Relaxed structures from a DFT study of Mn on C's site in C (Fd-3m)

They can include metastable forms and reference structures, such as a clean host or a free molecule. Learned potentials proposed many of the starting structures, and made any amorphous part.

A periodic cell (C255Mn, charge +1, net moment 2 μB), relaxed in HSE06:
256
Lattice="-7.0907 7.0907 7.0907 7.0907 -7.0907 7.0907 7.0907 7.0907 -7.0907" pbc="T T T"
C 6.202 6.203 -6.2
C 7.087 5.32 -5.317
C 5.317 7.09 -5.315
C 6.202 4.432 -4.431
C 4.431 6.204 -4.43
C 3.547 3.546 -3.545
C 7.087 3.546 -3.545
C 5.317 5.318 -3.545
C 3.548 7.094 -3.545
C 2.664 2.661 -2.657
C 9.736 2.659 -2.659
C 4.433 4.432 -2.659
C 7.973 4.433 -2.661
C 2.665 6.211 -2.658
C 6.203 6.204 -2.66
C 4.432 7.978 -2.66
C 3.547 1.773 -1.772
C 7.087 1.772 -1.772
C 5.318 3.543 -1.775
C 8.858 3.546 -1.771
C 1.784 3.551 -1.767
C 3.548 5.32 -1.773
C 7.089 5.316 -1.775
C 1.774 7.094 -1.773
C 5.318 7.09 -1.775
C 3.544 8.864 -1.775
C 10.604 1.768 -1.741
C 2.662 0.888 -0.884
C 6.202 0.887 -0.886
C 9.723 0.881 -0.86
C 0.912 2.664 -0.86
C 4.433 2.659 -0.886
C 7.973 2.657 -0.884
C 2.665 4.435 -0.882
C 6.204 4.425 -0.893
C 0.889 6.211 -0.882
C 4.433 6.203 -0.89
C 2.657 7.979 -0.89
C 0 -0.001 0.005
C 3.546 0.003 -0.001
C 7.087 0.001 0.002
C 10.63 -0.005 0.012
C 1.784 1.774 0.013
C 5.317 1.773 0
C 8.85 1.772 0.013
C 3.548 3.545 0.002
C 7.089 3.542 -0.001
C 0.005 3.551 0.012
C 1.774 5.32 0.002
C 5.318 5.306 -0.012
C -0.002 7.094 0.002
C 3.544 7.09 -0.004
C 1.76 8.864 -0.012
C 2.655 -0.88 0.883
C 6.202 -0.882 0.885
C 9.746 -0.89 0.893
C 0.887 0.888 0.891
C 4.431 0.888 0.887
C 7.97 0.886 0.893
C 11.52 0.885 0.892
C -0.885 2.661 0.892
C 2.665 2.659 0.893
C 6.203 2.657 0.887
C 9.747 2.657 0.891
C 0.889 4.435 0.893
C 4.433 4.428 0.885
C 7.98 4.425 0.883
C -0.887 6.211 0.893
C 2.659 6.205 0.888
C 6.209 6.179 0.861
C 0.882 7.979 0.885
C 4.431 7.977 0.874
C 2.633 9.755 0.861
C 0.879 11.526 0.883
C 5.322 7.06 1.742
C 3.514 8.868 1.742
C 3.539 -1.761 1.768
C 7.091 -1.768 1.772
C 10.636 -1.774 1.776
C 1.77 0.003 1.774
C 5.317 0.003 1.773
C 8.861 0.001 1.776
C 0 1.773 1.776
C 3.548 1.773 1.776
C 7.087 1.772 1.776
C 10.635 1.772 1.776
C -1.773 3.546 1.776
C 1.774 3.545 1.776
C 5.318 3.543 1.773
C 8.864 3.542 1.774
C -0.002 5.32 1.776
C 3.544 5.313 1.772
C 7.095 5.306 1.768
C -1.773 7.094 1.776
C 1.767 7.09 1.772
C -0.003 8.864 1.773
C -1.774 10.633 1.776
C 1.76 10.641 1.768
C 9.753 -2.657 2.661
C 2.633 -2.633 2.654
C 6.203 -2.646 2.66
C 0.879 -0.88 2.659
C 4.429 -0.881 2.658
C 7.978 -0.882 2.661
C -0.888 0.888 2.661
C 2.658 0.888 2.66
C 6.203 0.888 2.661
C 9.749 0.887 2.661
C -2.659 2.658 2.661
C 0.886 2.659 2.661
C 4.432 2.658 2.661
C 7.976 2.657 2.66
C -0.887 4.432 2.661
C 2.657 4.428 2.661
C 6.206 4.426 2.658
C -2.658 6.204 2.66
C 0.882 6.203 2.661
C 4.431 6.192 2.66
C -0.888 7.978 2.661
C 2.646 7.977 2.66
C -2.659 9.749 2.661
C 0.88 9.752 2.658
C 3.514 -3.514 3.541
C 1.76 -1.76 3.545
C 5.317 -1.765 3.546
C 8.875 -1.76 3.547
C -0.004 0.003 3.545
C 3.544 0.003 3.545
C 7.09 0.003 3.546
C -1.773 1.773 3.546
C 1.772 1.773 3.546
C 5.317 1.773 3.546
C 8.863 1.773 3.546
C -3.543 3.542 3.545
C -0.004 3.542 3.546
C 3.544 3.543 3.546
C 7.09 3.543 3.545
C -1.773 5.318 3.546
C 1.76 5.306 3.547
C 5.317 5.31 3.546
C -3.543 7.09 3.545
C -0.003 7.09 3.546
C -1.773 8.863 3.546
C 1.764 8.863 3.546
C 7.121 -3.514 3.55
C 3.514 7.06 3.55
C 4.431 -2.646 4.432
C 8.002 -2.633 4.437
C 2.657 -0.882 4.43
C 6.206 -0.881 4.434
C 0.886 0.887 4.43
C 4.432 0.888 4.431
C 7.976 0.888 4.432
C -0.888 2.658 4.431
C 2.658 2.657 4.432
C 6.203 2.658 4.431
C 9.749 2.659 4.43
C -2.659 4.432 4.43
C 0.879 4.425 4.432
C 4.429 4.426 4.434
C 7.978 4.428 4.43
C -4.429 6.203 4.43
C -0.889 6.204 4.432
C 2.633 6.179 4.437
C 6.203 6.192 4.432
C -2.659 7.978 4.431
C 0.88 7.975 4.434
C -0.888 9.749 4.431
C 6.335 -4.3 4.563
C 4.3 7.846 4.563
C 7.121 -5.313 5.349
C 5.322 -3.514 5.349
C 3.544 -1.768 5.319
C 7.095 -1.761 5.324
C 1.774 0.001 5.315
C 5.318 0.003 5.319
C 0 1.772 5.316
C 3.548 1.772 5.316
C 7.087 1.773 5.315
C -1.774 3.546 5.316
C 1.77 3.542 5.318
C 5.317 3.543 5.319
C 8.861 3.545 5.315
C -3.545 5.32 5.315
C -0.004 5.316 5.318
C 3.539 5.306 5.324
C 7.091 5.313 5.319
C -5.314 7.09 5.319
C -1.774 7.094 5.315
C 1.76 7.085 5.324
C 5.313 7.06 5.349
C 6.203 -6.204 6.217
C 4.431 -4.432 6.217
C 2.659 -2.66 6.204
C 6.209 -2.633 6.231
C 0.889 -0.89 6.198
C 4.433 -0.882 6.206
C -0.885 0.885 6.199
C 2.665 0.886 6.198
C 6.203 0.888 6.205
C -2.662 2.661 6.199
C 0.887 2.657 6.201
C 4.431 2.657 6.205
C 7.97 2.659 6.198
C -4.436 4.435 6.198
C -0.889 4.433 6.201
C 2.655 4.425 6.208
C 6.202 4.428 6.206
C -2.66 6.211 6.198
C 0.879 6.201 6.208
C 4.426 6.179 6.231
C 5.317 -5.318 7.099
C 3.544 -3.544 7.096
C 1.774 -1.775 7.089
C 5.318 -1.76 7.103
C 0.005 -0.005 7.079
C 3.548 0.001 7.089
C -1.773 1.773 7.083
C 1.784 1.772 7.079
C 5.317 1.773 7.091
C 0 3.546 7.086
C 3.546 3.542 7.093
C 7.087 3.545 7.089
C -3.551 3.551 7.079
C -5.321 5.32 7.089
C -1.774 5.33 7.079
C 1.77 5.316 7.093
C 5.317 5.306 7.103
C 4.433 -2.657 7.981
C 2.665 -0.89 7.974
C 0.911 0.881 7.952
C 4.433 0.887 7.977
C -0.887 2.659 7.965
C 2.662 2.657 7.976
C 6.202 2.659 7.977
C 0.885 4.431 7.978
C 4.431 4.425 7.984
C -2.665 4.458 7.952
C 0.03 1.768 8.833
C -1.778 3.576 8.833
C 3.548 -1.774 8.865
C 1.784 -0.005 8.858
C 3.547 1.772 8.863
C 1.777 3.546 8.863
C -0.756 0.755 9.619
C -2.791 2.79 9.619
C 2.665 -2.666 9.75
C 0.912 -0.912 9.745
C 2.664 0.885 9.748
C 0.898 2.659 9.75
C 1.784 -1.785 10.636
C 0.03 -0.031 10.632
Mn -1.773 1.773 10.636
C 1.78 1.773 10.636
C 0.898 0.887 11.523
C 0.885 -0.885 13.295

A periodic cell (C255Mn, net moment 1 μB), relaxed in HSE06:
256
Lattice="-7.0907 7.0907 7.0907 7.0907 -7.0907 7.0907 7.0907 7.0907 -7.0907" pbc="T T T"
C 6.202 6.204 -6.202
C 7.086 5.321 -5.318
C 5.317 7.091 -5.317
C 6.202 4.432 -4.431
C 9.72 4.458 -4.433
C 4.432 6.205 -4.431
C 10.598 3.577 -3.556
C 3.548 3.546 -3.545
C 7.087 3.546 -3.546
C 5.317 5.319 -3.545
C 8.848 5.332 -3.547
C 3.549 7.095 -3.544
C 2.665 2.661 -2.657
C 9.735 2.659 -2.659
C 4.433 4.432 -2.659
C 7.971 4.434 -2.66
C 2.667 6.212 -2.659
C 6.203 6.205 -2.66
C 4.433 7.979 -2.659
C 2.659 9.749 -2.66
C 3.548 1.773 -1.772
C 7.087 1.772 -1.772
C 5.318 3.543 -1.775
C 8.857 3.546 -1.772
C 1.786 3.551 -1.767
C 3.549 5.321 -1.772
C 7.089 5.317 -1.775
C 1.774 7.094 -1.773
C 5.318 7.091 -1.774
C 3.544 8.864 -1.774
C 10.598 1.761 -1.741
C 2.664 0.888 -0.884
C 6.202 0.886 -0.885
C 9.72 0.884 -0.86
C 0.915 2.661 -0.86
C 4.433 2.659 -0.885
C 7.971 2.658 -0.884
C 11.521 2.656 -0.88
C 2.666 4.435 -0.882
C 6.203 4.426 -0.892
C 9.75 4.43 -0.888
C 0.889 6.21 -0.883
C 4.433 6.204 -0.888
C 2.656 7.979 -0.889
C 0 0.001 0.002
C 3.546 0.003 -0.001
C 7.086 0 0.003
C 10.629 -0.004 0.01
C 1.787 1.775 0.014
C 5.317 1.773 0.001
C 8.848 1.771 0.014
C 0.005 3.55 0.01
C 3.549 3.546 0.003
C 7.089 3.543 -0.001
C 10.635 3.544 0.002
C 1.775 5.32 0.003
C 5.319 5.307 -0.01
C -0.002 7.093 0.001
C 3.545 7.092 -0.002
C 1.757 8.866 -0.014
C 3.539 10.64 -0.009
C 2.655 -0.881 0.884
C 6.202 -0.884 0.886
C 9.746 -0.889 0.892
C 0.888 0.888 0.89
C 4.432 0.887 0.888
C 7.968 0.886 0.895
C 11.52 0.885 0.89
C -0.885 2.66 0.889
C 2.667 2.659 0.895
C 6.203 2.658 0.888
C 9.747 2.657 0.89
C 0.889 4.434 0.892
C 4.433 4.43 0.886
C 7.979 4.426 0.884
C -0.887 6.21 0.892
C 2.659 6.206 0.888
C 6.206 6.183 0.865
C 0.881 7.978 0.884
C 4.43 7.98 0.88
C 2.629 9.752 0.86
C 0.878 11.526 0.883
C 5.326 7.066 1.748
C 3.507 8.875 1.741
C 3.539 -1.763 1.769
C 7.09 -1.771 1.774
C 10.637 -1.774 1.775
C 1.77 0.003 1.773
C 5.317 0.001 1.773
C 8.861 0.001 1.776
C 0 1.773 1.774
C 3.549 1.773 1.777
C 7.086 1.772 1.777
C 10.635 1.772 1.774
C -1.773 3.545 1.774
C 1.774 3.545 1.776
C 5.318 3.544 1.773
C 8.865 3.542 1.773
C -0.002 5.319 1.775
C 3.545 5.316 1.774
C 7.096 5.309 1.769
C -1.773 7.093 1.775
C 1.766 7.09 1.773
C -0.004 8.864 1.772
C -1.774 10.634 1.775
C 1.759 10.642 1.767
C 4.301 9.87 2.539
C 6.205 -2.653 2.662
C 9.754 -2.657 2.661
C 0.878 -0.878 2.659
C 4.429 -0.883 2.658
C 7.979 -0.883 2.661
C -0.888 0.888 2.66
C 2.659 0.887 2.66
C 6.202 0.887 2.661
C 9.749 0.887 2.66
C -2.658 2.657 2.66
C 0.885 2.658 2.66
C 4.433 2.658 2.661
C 7.976 2.658 2.66
C -0.888 4.431 2.66
C 2.656 4.429 2.661
C 6.205 4.429 2.658
C -2.658 6.204 2.659
C 0.881 6.202 2.661
C 4.43 6.198 2.662
C -0.889 7.978 2.66
C 2.645 7.977 2.659
C -2.658 9.749 2.66
C 0.879 9.752 2.657
C 5.317 -1.77 3.546
C 8.878 -1.759 3.548
C -0.004 0.004 3.545
C 3.544 0.001 3.545
C 7.09 0.001 3.546
C -1.773 1.773 3.546
C 1.772 1.773 3.546
C 5.317 1.773 3.546
C 8.863 1.773 3.546
C -3.542 3.541 3.545
C -0.004 3.541 3.546
C 3.544 3.544 3.546
C 7.09 3.544 3.545
C -1.773 5.317 3.546
C 1.757 5.304 3.548
C 5.317 5.315 3.546
C -3.543 7.09 3.545
C -0.004 7.09 3.546
C -1.773 8.863 3.546
C 1.764 8.863 3.546
C 7.127 -3.514 3.557
C 3.507 7.059 3.557
C 4.43 -2.653 4.429
C 8.006 -2.633 4.434
C 2.656 -0.883 4.43
C 6.205 -0.883 4.433
C 0.885 0.887 4.431
C 4.433 0.887 4.43
C 7.976 0.887 4.431
C -0.888 2.657 4.431
C 2.659 2.658 4.431
C 6.202 2.658 4.43
C -2.659 4.431 4.431
C 0.878 4.424 4.432
C 4.429 4.429 4.433
C 7.979 4.429 4.43
C -4.427 6.202 4.431
C -0.889 6.204 4.432
C 2.629 6.178 4.434
C 6.205 6.198 4.429
C -2.658 7.978 4.431
C 0.879 7.975 4.434
C -0.889 9.749 4.431
C 6.334 -4.312 4.552
C 4.301 7.857 4.552
C 5.326 -3.521 5.343
C 3.545 -1.771 5.317
C 7.096 -1.763 5.323
C 1.774 0.001 5.315
C 5.318 0.001 5.318
C 0 1.772 5.317
C 3.549 1.772 5.314
C 7.086 1.773 5.314
C -1.774 3.545 5.317
C 1.77 3.542 5.318
C 5.317 3.544 5.318
C 8.861 3.545 5.315
C -3.545 5.319 5.316
C -0.005 5.315 5.318
C 3.539 5.309 5.323
C 7.09 5.316 5.317
C -5.313 7.09 5.319
C -1.774 7.093 5.316
C 1.759 7.085 5.324
C 5.309 7.066 5.343
C 7.128 -5.307 5.35
C 6.205 -6.201 6.211
C 6.206 -2.637 6.226
C 0.889 -0.889 6.199
C 4.433 -0.884 6.205
C -0.885 0.885 6.202
C 2.667 0.886 6.197
C 6.203 0.887 6.204
C -2.661 2.66 6.202
C 0.888 2.657 6.202
C 4.432 2.658 6.204
C 7.968 2.659 6.197
C -4.435 4.434 6.199
C -0.889 4.432 6.203
C 2.655 4.426 6.207
C 6.202 4.43 6.205
C -2.659 6.21 6.199
C 0.878 6.201 6.208
C 4.429 6.183 6.226
C 5.317 -5.318 7.094
C 1.775 -1.775 7.089
C 5.319 -1.762 7.101
C 0.005 -0.004 7.081
C 3.549 0 7.088
C -1.773 1.773 7.088
C 1.787 1.771 7.077
C 5.317 1.773 7.09
C 0 3.544 7.089
C 3.546 3.543 7.092
C 7.086 3.546 7.088
C -5.321 5.32 7.089
C -1.775 5.329 7.08
C 1.77 5.316 7.093
C 5.315 5.307 7.101
C 4.433 -2.659 7.979
C 2.666 -0.89 7.974
C 0.915 0.884 7.951
C 4.433 0.886 7.977
C -0.886 2.656 7.971
C 2.664 2.658 7.975
C 6.202 2.659 7.977
C 0.885 4.43 7.979
C 4.432 4.426 7.983
C -2.662 4.453 7.956
C 0.037 1.762 8.832
C -1.782 3.57 8.839
C 3.549 -1.776 8.863
C 1.786 -0.006 8.858
C 3.548 1.772 8.863
C 1.778 3.546 8.863
C -0.757 0.767 9.63
C 2.667 -2.667 9.75
C 0.915 -0.912 9.748
C 2.665 0.885 9.748
C 0.9 2.659 9.75
C 1.787 -1.786 10.634
C 0.037 -0.032 10.625
Mn -1.773 1.773 10.636
C 1.781 1.773 10.636
C 0.9 0.886 11.523
C 0.885 -0.885 13.294

A periodic cell (C255Mn, charge -1), relaxed in HSE06:
256
Lattice="-7.0907 7.0907 7.0907 7.0907 -7.0907 7.0907 7.0907 7.0907 -7.0907" pbc="T T T"
C 6.202 6.203 -6.201
C 7.087 5.32 -5.317
C 5.317 7.091 -5.317
C 6.203 4.431 -4.431
C 4.432 6.205 -4.43
C 3.546 3.545 -3.544
C 7.089 3.545 -3.546
C 5.318 5.318 -3.545
C 3.549 7.095 -3.544
C 2.661 2.66 -2.657
C 4.432 4.431 -2.659
C 7.974 4.433 -2.661
C 2.667 6.213 -2.659
C 6.203 6.205 -2.66
C 4.433 7.979 -2.659
C 2.659 9.749 -2.66
C 3.546 1.773 -1.772
C 7.089 1.772 -1.772
C 5.318 3.541 -1.776
C 8.861 3.544 -1.774
C 1.783 3.551 -1.767
C 3.548 5.32 -1.773
C 7.09 5.316 -1.776
C 1.775 7.094 -1.773
C 5.318 7.091 -1.774
C 3.545 8.864 -1.774
C 10.604 1.757 -1.741
C 2.661 0.888 -0.884
C 6.203 0.887 -0.886
C 9.723 0.887 -0.859
C 0.913 2.658 -0.859
C 4.432 2.658 -0.886
C 7.974 2.657 -0.884
C 2.664 4.435 -0.883
C 6.203 4.424 -0.894
C 0.889 6.21 -0.883
C 4.433 6.203 -0.889
C 2.657 7.979 -0.889
C -0.002 0.001 0.002
C 3.545 0.004 -0.002
C 7.087 0 0.003
C 10.63 -0.006 0.011
C 1.787 1.776 0.015
C 5.318 1.773 0
C 8.848 1.769 0.015
C 3.548 3.545 0.003
C 7.09 3.542 -0.002
C 0.005 3.551 0.011
C 1.775 5.321 0.003
C 5.321 5.304 -0.014
C -0.001 7.094 0.003
C 3.546 7.092 -0.001
C 1.758 8.867 -0.014
C 2.656 -0.88 0.884
C 6.202 -0.883 0.885
C 9.746 -0.889 0.893
C 0.887 0.888 0.89
C 4.432 0.887 0.887
C 7.968 0.887 0.895
C 11.521 0.885 0.889
C -0.886 2.66 0.889
C 2.667 2.658 0.895
C 6.203 2.658 0.887
C 9.748 2.657 0.89
C 0.889 4.435 0.893
C 4.433 4.429 0.885
C 7.979 4.426 0.884
C -0.887 6.212 0.895
C 2.661 6.206 0.889
C 6.203 6.178 0.86
C 0.883 7.979 0.885
C 4.433 7.978 0.882
C -0.888 9.749 0.887
C 2.632 9.749 0.86
C 0.88 11.525 0.884
C 5.333 7.059 1.742
C 3.514 8.879 1.742
C 3.539 -1.762 1.767
C 7.089 -1.771 1.774
C 10.636 -1.775 1.777
C 1.77 0.004 1.773
C 5.317 0.001 1.773
C 8.86 0 1.777
C -0.001 1.773 1.774
C 3.549 1.774 1.777
C 7.086 1.772 1.777
C 10.636 1.772 1.774
C -1.772 3.545 1.774
C 1.775 3.545 1.777
C 5.318 3.544 1.773
C 8.865 3.542 1.773
C -0.001 5.32 1.777
C 3.546 5.316 1.774
C 7.096 5.307 1.767
C -1.772 7.095 1.777
C 1.77 7.092 1.774
C -0.002 8.864 1.773
C -1.774 10.632 1.777
C 1.762 10.642 1.767
C 6.203 -2.654 2.661
C 9.752 -2.657 2.661
C 2.632 -2.632 2.66
C 0.878 -0.878 2.66
C 4.43 -0.884 2.658
C 7.978 -0.883 2.661
C -0.889 0.888 2.66
C 2.659 0.887 2.66
C 6.202 0.887 2.661
C 9.75 0.887 2.66
C -2.658 2.657 2.66
C 0.885 2.658 2.66
C 4.433 2.658 2.661
C 7.976 2.658 2.66
C -0.888 4.431 2.66
C 2.657 4.429 2.661
C 6.205 4.429 2.658
C -2.659 6.205 2.66
C 0.883 6.203 2.661
C 4.432 6.199 2.661
C -0.888 7.979 2.661
C 2.654 7.978 2.661
C -2.659 9.748 2.661
C 0.883 9.751 2.658
C 3.514 -3.514 3.53
C 1.758 -1.758 3.542
C 5.318 -1.771 3.546
C 8.877 -1.758 3.549
C -0.005 0.004 3.545
C 3.545 0.001 3.545
C 7.09 0.001 3.546
C -1.773 1.773 3.546
C 1.772 1.773 3.546
C 5.318 1.773 3.546
C 8.863 1.773 3.546
C -3.542 3.541 3.545
C -0.005 3.541 3.547
C 3.545 3.544 3.546
C 7.09 3.544 3.545
C -1.773 5.318 3.546
C 1.758 5.304 3.549
C 5.318 5.316 3.546
C -3.545 7.091 3.545
C -0.002 7.091 3.546
C -1.773 8.863 3.546
C 1.77 8.863 3.546
C 7.121 -3.514 3.562
C 3.514 7.059 3.562
C 4.433 -2.654 4.431
C 8.003 -2.632 4.431
C 2.657 -0.883 4.43
C 6.205 -0.884 4.433
C 0.885 0.887 4.431
C 4.433 0.887 4.43
C 7.976 0.887 4.431
C -0.889 2.657 4.431
C 2.659 2.658 4.431
C 6.202 2.658 4.43
C -2.659 4.431 4.431
C 0.878 4.424 4.431
C 4.43 4.429 4.433
C 7.978 4.429 4.43
C -4.429 6.203 4.43
C -0.888 6.205 4.431
C 2.632 6.178 4.431
C 6.203 6.199 4.431
C -2.659 7.979 4.43
C 0.883 7.976 4.433
C -0.888 9.748 4.43
C 2.654 9.748 4.431
C 6.325 -4.311 4.553
C 4.31 7.856 4.553
C 7.122 -5.302 5.35
C 5.333 -3.514 5.35
C 3.546 -1.771 5.317
C 7.096 -1.762 5.324
C 1.775 0 5.315
C 5.318 0.001 5.318
C -0.001 1.772 5.317
C 3.549 1.772 5.314
C 7.086 1.774 5.314
C -1.774 3.545 5.317
C 1.77 3.542 5.318
C 5.317 3.544 5.318
C 8.86 3.545 5.315
C -3.546 5.32 5.315
C -0.004 5.316 5.318
C 3.539 5.307 5.324
C 7.089 5.316 5.317
C -5.317 7.092 5.317
C -1.774 7.095 5.314
C 1.762 7.085 5.324
C 5.302 7.059 5.35
C 6.203 -6.203 6.21
C 4.432 -4.433 6.21
C 2.661 -2.661 6.203
C 6.203 -2.632 6.231
C 0.889 -0.889 6.199
C 4.433 -0.883 6.206
C -0.886 0.885 6.202
C 2.667 0.887 6.197
C 6.203 0.887 6.204
C -2.661 2.66 6.202
C 0.888 2.657 6.202
C 4.432 2.658 6.204
C 7.968 2.658 6.196
C -4.435 4.435 6.199
C -0.889 4.433 6.202
C 2.656 4.426 6.208
C 6.202 4.429 6.206
C -2.659 6.213 6.196
C 0.88 6.201 6.208
C 4.432 6.178 6.231
C 5.318 -5.318 7.093
C 3.546 -3.547 7.093
C 1.775 -1.776 7.088
C 5.321 -1.758 7.105
C 0.005 -0.006 7.081
C 3.548 0 7.089
C -1.773 1.773 7.089
C 1.787 1.769 7.077
C 5.318 1.773 7.091
C -0.002 3.544 7.089
C 3.545 3.542 7.093
C 7.087 3.545 7.089
C -3.552 3.551 7.08
C -5.321 5.321 7.088
C -1.777 5.332 7.077
C 1.769 5.315 7.094
C 5.314 5.304 7.105
C 4.433 -2.657 7.98
C 2.664 -0.889 7.974
C 0.912 0.887 7.951
C 4.432 0.887 7.978
C -0.888 2.658 7.972
C 2.661 2.657 7.976
C 0.884 4.43 7.979
C 4.432 4.424 7.985
C -2.659 4.458 7.951
C 0.031 1.757 8.832
C -1.789 3.577 8.832
C 3.548 -1.775 8.864
C 1.783 -0.006 8.858
C 3.546 1.772 8.864
C 1.774 3.544 8.865
C -0.766 0.766 9.629
C -2.78 2.78 9.629
C 2.661 0.885 9.749
C 2.667 -2.667 9.751
C 0.913 -0.913 9.751
C 0.891 2.658 9.751
C 1.787 -1.787 10.633
C 0.031 -0.031 10.62
Mn -1.773 1.772 10.636
C 1.774 1.773 10.636
C 0.891 0.888 11.521
C 0.884 -0.884 13.293
